Relaxed structures: amorphous Sb24As18Te58

A learned potential made each cell by melting and quenching, and DFT then relaxed it at 0 K.

A cell of the glass, with its volume free (18 As, 24 Sb and 58 Te atoms), relaxed in r2SCAN+rVV10:
100
Lattice="14.9535 0 0 0 14.9535 0 0 0 14.9535" pbc="T T T"
Te 6.76 1.517 0.586
Te 7.322 12.553 0.665
As 0.968 10.207 0.919
Sb 5.679 4.726 1.092
Te 3.027 3.682 1.183
Te 7.904 9.908 1.18
Sb 12.645 6.086 1.337
As 0.021 1.085 1.48
Sb 9.506 14.046 1.753
Te 0.343 12.53 1.886
Te 4.907 7.373 2.074
Te 11.313 12 2.336
Te 4.699 0.728 2.396
Sb 10.565 4.318 2.412
As 2.317 6.539 2.361
Te 8.385 6.451 2.578
Te 4.489 10.984 2.761
Te 11.914 1.616 2.855
Te 12.715 8.472 2.885
Te 1.354 1.692 3.615
As 1.691 8.617 3.703
Te 8.357 1.87 4.04
Te 0.22 4.864 4.132
Te 8.699 10.669 4.057
Sb 3.323 13.156 4.116
Te 5.276 4.291 4.298
As 8.64 14.245 4.311
As 5.8 1.688 4.613
As 7.824 5.099 4.791
Sb 10.058 8.049 4.809
Sb 14.503 7.533 4.979
Te 11.434 5.147 5.114
Sb 5.996 10.483 5.148
As 11.025 14.411 5.126
Te 14.378 14.357 5.222
Sb 12.921 2.63 5.387
Te 3.416 7.628 5.46
Te 1.881 11.251 5.837
Sb 13.797 11.6 5.867
Te 5.42 13.139 6.019
Te 7.443 7.305 6.154
Te 2.972 1.102 6.575
Sb 1.824 4.22 6.719
Te 10.797 12.173 6.698
Te 10.92 1.292 6.997
Te 11.331 8.722 7.357
As 0.785 14.923 7.432
Te 1.661 7.082 7.536
As 1.775 12.703 8.031
Te 7.057 3.711 8.078
Sb 5.292 5.882 8.132
Te 7.779 10.603 8.132
Te 14.537 3.285 8.179
Sb 13.303 5.909 8.374
Te 10.734 4.792 8.525
As 14.352 12.076 8.45
As 9.017 8.28 8.612
Te 7.708 14.362 8.758
Sb 4.995 2.067 9.377
Te 11.308 12.945 9.37
Te 14.537 9.649 9.451
Te 3.295 4.327 9.637
Sb 5.309 9.899 9.551
Te 4.819 13.492 10.099
Te 6.438 7.363 10.295
As 8.455 1.322 10.515
As 8.656 12.629 10.5
Te 2.032 1.249 10.948
Te 12.307 2.333 10.998
Sb 9.696 5.626 11.045
Te 14.056 6.313 11.069
Te 10.171 8.466 11.088
Te 3.018 8.243 11.293
Te 2.229 13.297 11.303
Sb 12.46 10.778 11.388
As 6.502 2.398 11.606
Te 5.955 11.461 11.847
Sb 1.359 10.407 11.921
Te 14.092 13.131 11.886
As 8.527 14.508 12.229
As 10.948 14.227 12.342
Sb 12.09 4.776 12.518
Sb 14.115 1.177 12.872
Sb 5.474 0.426 13.128
Te 5.092 5.288 13.19
As 3.08 1.754 13.335
Te 10.421 11.793 13.319
Te 6.996 8.988 13.456
Sb 2.252 4.634 13.596
Sb 4.216 8.094 14.031
Te 13.897 9.712 13.953
Te 8.615 5.931 14.078
Te 9.632 3.342 14.407
Te 11.018 7.448 14.375
Te 3.005 10.908 14.372
Te 11.823 0.441 14.566
Te 1.879 14.842 14.85
Te 14.541 3.263 14.907
Te 1.284 7.096 14.906
Sb 12.967 12.467 14.935

A cell of the glass, with its volume free (18 As, 24 Sb and 58 Te atoms), relaxed in r2SCAN+rVV10:
100
Lattice="15.0749 0 0 0 15.0749 0 0 0 15.0749" pbc="T T T"
Te 5.709 9.74 0.08
Sb 7.107 7.167 0.187
As 10.38 13.918 0.188
Te 4.755 5.608 0.397
Te 9.257 10.087 0.403
Te 14.528 2.415 0.517
As 12.992 8.79 0.613
Sb 9.617 4.745 0.753
Te 1.635 8.405 0.878
Te 2.626 12.27 1.143
Sb 5.121 2.633 1.414
Te 7.989 13.96 1.385
Te 12.684 11.471 1.694
As 14.399 0.276 2.089
Te 10.58 2.381 2.051
Te 13.748 6.705 2.07
Te 1.986 0.544 2.464
Te 11.486 14.027 2.583
Te 2.58 3.394 2.695
Te 10.51 6.864 2.723
Te 4.822 9.544 2.747
Te 7.723 7.637 2.93
Sb 0.818 10.419 2.853
As 6.949 3.842 2.974
Te 3.731 6.174 3.069
Te 5.365 0.161 3.157
As 12.657 3.396 3.337
Sb 7.675 1.476 4.123
As 13.311 1.155 4.239
Te 14.43 8.172 4.306
As 9.994 11.309 4.31
Te 6.25 11.385 4.317
Te 0.052 13.249 4.649
As 5.703 5.172 4.651
As 3.864 12.474 4.798
Te 2.617 10.103 5.045
As 1.788 0.073 5.057
As 11.137 4.224 5.197
Te 12.335 11.413 5.521
Te 0.219 2.147 5.61
Te 1.919 5.53 5.558
Te 8.91 9.334 5.632
Te 8.757 13.293 5.656
Sb 3.962 3.411 5.822
Te 13.12 5.581 6.344
Te 8.476 5.663 6.594
Te 6.489 1.623 6.662
Te 10.769 2.151 6.759
Te 4.981 8.16 6.858
Te 4.545 12.925 7.325
Te 0.567 8.913 7.587
Sb 10.819 10.416 7.731
As 10.003 13.026 7.937
Sb 8.458 3.243 8.008
Sb 2.678 6.73 7.976
As 2.24 14.023 8.047
Sb 14.597 12.076 8.123
Te 11.738 6.957 8.343
Te 4.665 4.326 8.53
Te 13.582 14.732 8.497
Sb 6.519 6.575 8.585
Te 7.907 9.575 9.136
Sb 7.737 12.51 9.232
Te 2.904 1.169 9.264
Te 0.187 5.055 9.295
Sb 3.226 10.507 9.313
Sb 14.166 7.781 9.704
Te 12.791 10.864 9.915
As 1.528 12.548 9.937
Te 7.125 0.603 10.37
Te 10.265 2.839 11.019
Sb 14.74 15.07 11.024
As 2.081 4.999 11.139
Te 2.452 8.512 11.322
Te 13.673 2.651 11.416
Te 4.902 11.719 11.353
Sb 4.408 0.18 11.498
Sb 11.459 5.451 11.54
Te 5.043 7.482 11.54
Te 9.247 12.201 11.588
Sb 7.714 3.821 11.722
Sb 6.906 9.779 11.816
Te 8.877 6.441 11.999
Te 11.637 8.681 12.4
Sb 1.554 2.806 12.611
Sb 8.468 14.802 12.7
Te 0.071 10.912 12.936
Te 12.817 14.108 12.937
Te 4.419 2.53 12.99
Te 1.103 5.451 13.526
As 14.042 8.507 13.455
Te 2.069 14.634 13.649
Sb 12.32 1.883 13.856
Sb 2.802 10.26 14.15
Te 6.34 13.706 14.225
Te 7.886 2.679 14.303
Te 12.112 4.959 14.36
As 11.162 11.619 14.587
Sb 15.07 13.194 14.832
As 10.75 7.976 14.991

A cell of the glass, with its volume free (18 As, 24 Sb and 58 Te atoms), relaxed in r2SCAN+rVV10:
100
Lattice="15.0052 0 0 0 15.0052 0 0 0 15.0052" pbc="T T T"
Sb 3.13 10.481 0.02
Te 6.885 0.865 0.104
Te 0.02 3.41 0.06
Te 8.806 8.874 0.257
Te 11.938 6.305 0.407
Te 5.958 4.07 0.618
As 5.879 6.812 0.828
Sb 10.429 11.444 0.886
Sb 12.953 1.159 1.013
As 2.007 5.183 1.002
Te 10.592 2.717 1.123
Sb 13.598 8.581 1.286
Sb 6.635 10.106 1.588
Te 12.581 13.309 1.641
Te 1.219 14.96 2.097
As 13.428 4.725 2.151
Te 5.243 14.945 2.165
Te 3.72 7.247 2.264
Te 3.264 3.218 2.422
As 0.408 6.209 2.655
Te 8.118 12.254 2.7
Te 3.449 11.137 2.776
Te 11.1 9.517 3.141
Te 6.994 3.939 3.245
Te 14.784 10.764 3.283
Te 9.467 5.433 3.484
Te 9.228 0.33 3.925
Te 12.876 2.07 3.897
As 1.691 13.054 3.86
Sb 4.056 5.134 4.34
Te 12.297 6.294 4.269
As 6.781 14.494 4.281
Sb 0.56 1.458 4.453
As 7.482 8.782 4.537
Sb 12.088 13.5 4.645
As 3.93 13.786 4.728
As 12.681 10.756 4.848
Te 1.161 5.098 4.926
Sb 1.577 9.293 5.004
Sb 9.047 10.86 5.397
As 9.075 7.103 5.564
Te 6.197 1.527 5.923
Te 14.647 14.114 5.863
Te 5.339 8.856 6.034
As 3.631 0.85 6.061
Sb 12.785 4.425 6.385
Te 10.383 2.929 6.584
Te 14.47 8.174 6.663
As 1.629 11.418 6.689
As 3.998 12.193 6.669
Te 7.266 12.686 6.825
Te 7.423 5.662 7.021
Sb 9.122 15.004 7.127
Te 3.623 3.937 7.395
Te 11.295 13.268 7.61
Sb 2.807 6.589 7.749
Te 9.617 9.359 7.959
Te 0.792 2.469 8.102
Te 3.532 14.331 8.218
Te 11.802 6.245 8.324
Sb 6.796 8.251 8.63
As 2.121 9.945 8.613
Sb 9.502 4.556 8.793
As 14.678 9.664 8.822
Te 0.365 5.714 9.115
Te 13.386 1.197 9.168
Sb 8.699 11.767 9.308
Te 6.667 2.996 9.558
Sb 0.283 13.797 9.668
Te 4.316 7.178 10.064
Te 6.087 10.761 10.12
As 2.511 2.366 10.178
Te 9.313 14.939 10.175
As 0.138 8.012 10.619
Te 2.361 11.674 10.62
Te 8.46 7.101 11.037
Te 13.28 12.463 11.159
As 7.424 1.277 11.402
Te 1.747 4.606 11.375
Te 5.567 14.423 11.406
Te 12.71 7.899 11.456
Sb 6.256 5.246 11.705
Te 1.368 0.454 11.759
Sb 13.759 2.335 11.806
Te 11.324 4.068 11.837
Te 9.8 10.783 11.971
Sb 0.07 10.711 12.443
Sb 7.195 9.361 12.587
Te 4.038 3.144 13.043
Te 12.265 0.303 13.131
Sb 13.858 5.855 13.342
Sb 9.972 2.165 13.418
Te 4.804 7.394 13.5
Te 9.193 12.937 13.579
Sb 4.392 0.413 13.733
Te 8.195 4.81 13.998
Te 12.478 10.089 14.186
Te 5.682 11.66 14.318
Te 1.241 12.469 14.385
Te 0.795 7.707 14.453

A cell of the glass, with its volume free (18 As, 24 Sb and 58 Te atoms), relaxed in r2SCAN+rVV10:
100
Lattice="15.0211 0 0 0 15.0211 0 0 0 15.0211" pbc="T T T"
Te 14.844 13.45 0.018
Te 5.329 14.756 0.534
Te 11.485 13.781 0.743
Te 6.204 10.206 1.094
As 11.4 3.414 1.232
Te 8.674 13.719 1.19
Te 13.599 9.767 1.421
Sb 14.983 5.504 1.505
Te 2.422 9.94 1.466
Te 2.643 4.682 1.748
Te 10.018 9.985 1.718
Sb 8.142 5.699 1.771
Sb 3.073 0.869 1.875
Te 14.629 1.281 1.992
Sb 0.447 12.158 2.599
As 7.592 8.171 2.767
As 8.415 11.758 2.882
Te 11.454 1.417 3.014
Te 7.012 2.494 3.172
Te 0.316 7.908 3.17
Sb 4.456 10.042 3.55
Te 11.958 6.645 3.567
Te 2.803 13.605 3.614
Te 5.222 7.33 3.771
Te 14.841 3.207 4.036
Te 4.488 2.048 4.096
Te 9.741 5.108 4.123
Te 13.632 13.777 4.164
Sb 11.117 9.369 4.293
Sb 8.588 0.397 4.422
Te 10.251 12.499 4.761
As 12.326 3.086 4.908
As 8.695 8.334 5.032
Te 6.375 13.837 5.219
Te 1.892 6.633 5.332
Te 0.413 10.564 5.283
As 7.099 10.165 5.677
Sb 0.74 13.479 6.042
Sb 14.311 5.896 6.137
Sb 2.807 9.694 6.527
Te 12.484 1.159 6.804
Sb 8.269 12.314 6.788
Te 0.661 1.366 6.938
Te 9.551 1.571 6.901
As 5.538 2.402 7.1
Te 6.928 5.445 7.141
As 4.316 5.972 7.248
Te 13.338 8.375 7.158
As 3.443 3.646 7.473
Te 3.444 12.34 7.549
As 6.477 8.95 7.764
Te 10.92 5.046 7.883
Sb 8.98 7.798 7.954
Te 13.709 13.157 8.195
Te 4.909 0.227 8.35
Te 10.605 10.185 8.316
As 7.055 3.4 8.753
Te 14.875 5.024 8.825
Te 1.702 8.604 9.011
Sb 12.566 2.938 9.385
Sb 12.611 6.726 9.389
Sb 0.975 14.99 9.448
Te 3.934 7.051 9.671
Te 6.686 10.652 9.729
As 3.256 3.513 9.895
Te 8.917 14.604 9.876
Sb 14.171 11.113 10.097
Sb 3.629 11.288 10.335
As 3.518 1.103 10.382
As 5.546 4.27 10.518
Te 10.088 1.954 10.69
Te 8.902 7.222 10.815
Te 14.449 1.504 11.184
Sb 9.892 9.919 11.172
Te 1.165 12.449 11.542
Te 12.075 12.525 11.454
Te 5.151 13.378 11.628
Te 12.196 4.43 12.097
Sb 6.296 8.44 12.072
Te 6.145 2.287 12.151
Te 0.914 5.123 12.425
Te 12.174 8.739 12.469
Te 8.823 13.879 12.613
As 3.547 5.392 12.803
Sb 9.467 4.645 12.885
Te 3.599 9.482 12.94
Sb 11.176 0.355 13.223
Te 2.192 1.633 13.461
Te 7.822 10.278 13.53
As 12.172 11.078 13.709
Sb 3.314 13.967 13.706
Sb 4.397 3.272 14.237
Te 0.267 7.158 14.188
As 14.593 10.934 14.231
Te 6.28 6.397 14.303
Te 9.526 2.303 14.749
Te 13.635 2.806 14.847
As 4.074 11.238 14.858
Te 10.229 6.431 14.987
Sb 3.457 6.921 14.995

A cell of the glass, with its volume free (18 As, 24 Sb and 58 Te atoms), relaxed in r2SCAN+rVV10:
100
Lattice="15.0253 0 0 0 15.0253 0 0 0 15.0253" pbc="T T T"
Sb 14.629 6.516 0.069
Te 7.544 8.107 0.268
Sb 9.156 2.271 0.391
Te 2.899 2.132 0.491
Te 3.981 5.983 0.584
As 0.671 12.584 0.596
Te 0.351 1.234 1.086
Te 1.124 8.933 1.096
Te 6.471 11.956 1.129
Sb 10.621 6.967 1.229
Te 8.681 14.586 1.768
Te 11.569 2.746 1.934
Te 7.068 3.427 2.007
Te 13.517 12.334 2.098
Sb 13.299 9.359 2.516
Te 5.193 10.144 2.803
Te 12.883 6.247 2.891
Te 10.15 9.242 2.93
Te 4.509 14.357 2.884
Sb 11.318 0.151 3.117
Te 2.628 4.954 3.128
Sb 8.656 5.395 3.122
Te 2.441 7.686 3.774
Te 6.364 6.7 4.093
Sb 7.441 0.155 4.258
Te 13.909 3.138 4.437
Te 1.667 11.513 4.587
Te 14.16 0.41 4.702
Sb 4.373 12.135 4.726
Te 10.373 12.116 4.744
Te 3.202 0.877 4.841
Sb 7.393 9.232 4.867
As 7.795 12.502 5.02
Te 9.921 0.995 5.417
Sb 11.201 7.367 5.37
Te 13.609 9.581 5.414
Te 9.969 4.634 5.48
Sb 0.041 6.928 5.453
Te 5.678 3.696 5.577
Te 1.272 4.014 5.637
Sb 3.869 6.879 6.485
Te 5.138 9.483 6.748
Sb 5.169 1.294 6.942
As 12.98 14.74 6.971
Te 12.968 5.894 7.302
Te 9.207 8.479 7.273
Sb 7.433 5.005 7.368
Sb 2.078 10.674 7.439
As 11.948 1.884 7.599
Sb 10.37 11.115 7.554
Te 7.924 12.597 7.671
Te 1.459 7.475 7.865
Te 3.262 13.221 8.089
Te 14.417 11.382 8.188
As 14.987 0.175 8.407
Te 7.921 2.497 8.549
Te 3.138 2.461 8.573
Te 14.207 2.656 8.746
Te 4.915 5.761 9.003
Te 12.814 7.988 9.208
As 10.569 0.61 9.299
Te 10.66 4.724 9.397
As 11.94 13.596 9.667
Sb 4.797 11.952 10.058
Sb 5.69 8.249 10.161
Te 2.819 9.579 10.237
Te 10.86 10.259 10.629
As 14 14.549 10.606
Te 6.209 14.6 10.555
Te 0.19 12.213 10.748
As 11.689 6.499 11.078
As 11.285 2.015 11.204
Te 4.679 2.671 11.159
Sb 8.953 3.416 11.246
Te 8.064 6.8 11.174
Sb 2.947 0.397 11.36
As 13.742 5.154 11.469
As 10.609 12.836 11.617
As 2.618 4.411 11.939
Te 0.915 2.382 11.988
Te 7.286 10.798 12.106
Te 0.373 7.014 12.35
Te 4.333 7.459 12.521
Te 3.398 12.012 12.635
Sb 9.402 9.096 12.928
Te 10.676 0.378 13.196
As 12.285 12.059 13.271
Sb 6.24 14.454 13.382
Sb 6.591 6.049 13.568
Te 10.263 4.751 13.746
Te 6.319 2.216 13.793
Te 12.976 4.022 13.795
As 3.597 14.408 13.801
Te 0.213 10.549 13.983
Sb 5.484 10.077 14.139
As 14.921 14.49 14.172
As 2.229 4.461 14.413
Te 12.504 8.422 14.582
Te 10.364 11.212 14.829
As 12.5 14.073 14.775

A cell of the glass, with its volume free (18 As, 24 Sb and 58 Te atoms), relaxed in r2SCAN+rVV10:
100
Lattice="15.1213 0 0 0 15.1213 0 0 0 15.1213" pbc="T T T"
Te 6.493 12.896 0.007
As 12.336 0.801 0.328
Te 12.044 8.666 0.808
Sb 2.279 7.112 0.894
As 11.888 4.261 1.047
Te 1.147 0.235 1.274
As 0.395 2.786 1.41
Te 10.263 12.353 1.466
Sb 4.892 14.712 1.471
Te 0.857 9.921 1.588
Sb 5.348 3.965 1.736
Te 8.833 5.781 1.755
Te 14.909 6.005 1.761
Sb 9.551 9.54 1.929
As 13.169 2.364 2.042
Te 3.282 12.548 2.367
Te 6.213 6.532 2.651
Te 8.811 3.187 2.764
Sb 13.875 8.654 2.924
Sb 12.822 13.754 2.965
Te 6.672 10.654 3.122
Te 3.226 3.494 3.51
Te 6.836 0.031 3.59
Te 3.125 7.005 3.8
Sb 8.5 12.865 4.027
Te 15.011 15.091 4.378
Te 13.324 11.388 4.451
As 2.399 9.442 4.607
As 4.963 12.3 4.578
Te 10.185 9.491 4.672
Sb 1.075 12.553 4.689
Sb 11.199 3.008 4.767
Te 11.559 5.909 4.764
Te 10.878 14.834 4.821
Sb 7.479 8.873 5.449
As 9.002 5.643 5.564
As 4.526 3.031 5.786
Te 0.328 5.69 5.852
As 4.354 10.25 5.913
Te 3.281 13.941 6.31
As 0.809 8.7 6.435
As 9.165 3.381 6.565
Te 7.147 13.065 6.556
Te 2.23 2.296 6.847
Te 13.405 2.531 6.897
Te 4.652 5.483 6.908
Sb 11.034 13.011 7.207
Te 0.828 11.31 7.412
Sb 13.037 5.397 7.503
Te 8.649 7.045 7.726
Te 7.826 10.64 7.674
As 3.406 11.728 7.713
Te 13.068 8.683 7.89
Te 13.559 14.029 8.052
Te 6.25 1.736 8.248
Sb 1.937 5.067 8.186
Te 9.647 0.067 8.356
Te 2.263 8.086 8.531
Te 10.265 3.974 8.906
Sb 11.927 1.571 9.134
Sb 3.494 1.099 9.217
Sb 6.01 4.263 9.358
Sb 10.902 8.933 9.692
Te 14.514 5.05 10.092
Te 10.641 11.756 10.114
Te 6.346 8.762 10.222
Sb 14.714 7.927 10.302
Te 0.613 0.891 10.376
Te 6.734 12.726 10.5
Te 3.637 3.49 10.761
Sb 13.046 13.229 10.759
Te 14.974 11.223 10.907
Te 3.151 10.477 11.344
Te 8.103 2.893 11.555
Sb 3.444 7.648 11.752
Te 5.115 14.518 11.769
As 8.785 8.11 12.003
Te 12.351 8.534 12.115
As 6.083 10.618 12.107
Te 1.6 14.074 12.077
As 6.771 6.659 12.181
Te 12 3.029 12.487
Te 10.121 14.171 12.89
Te 10.487 6.336 13.042
Te 1.033 7.296 13.116
Te 6.642 1.313 13.368
As 13.765 1.276 13.449
Te 8.364 10.089 13.665
Te 8.165 4.675 13.931
Te 5.26 7.897 13.917
Sb 14.99 10.373 13.899
Te 2.622 11.184 13.953
Sb 11.325 11.774 13.98
Te 2.76 0.574 14.109
As 0.209 3.086 14.115
Sb 13.604 5.132 14.294
Te 13.833 12.911 14.646
As 10.65 2.578 14.762
Te 3.34 4.513 14.984
Sb 8.534 14.851 15.092
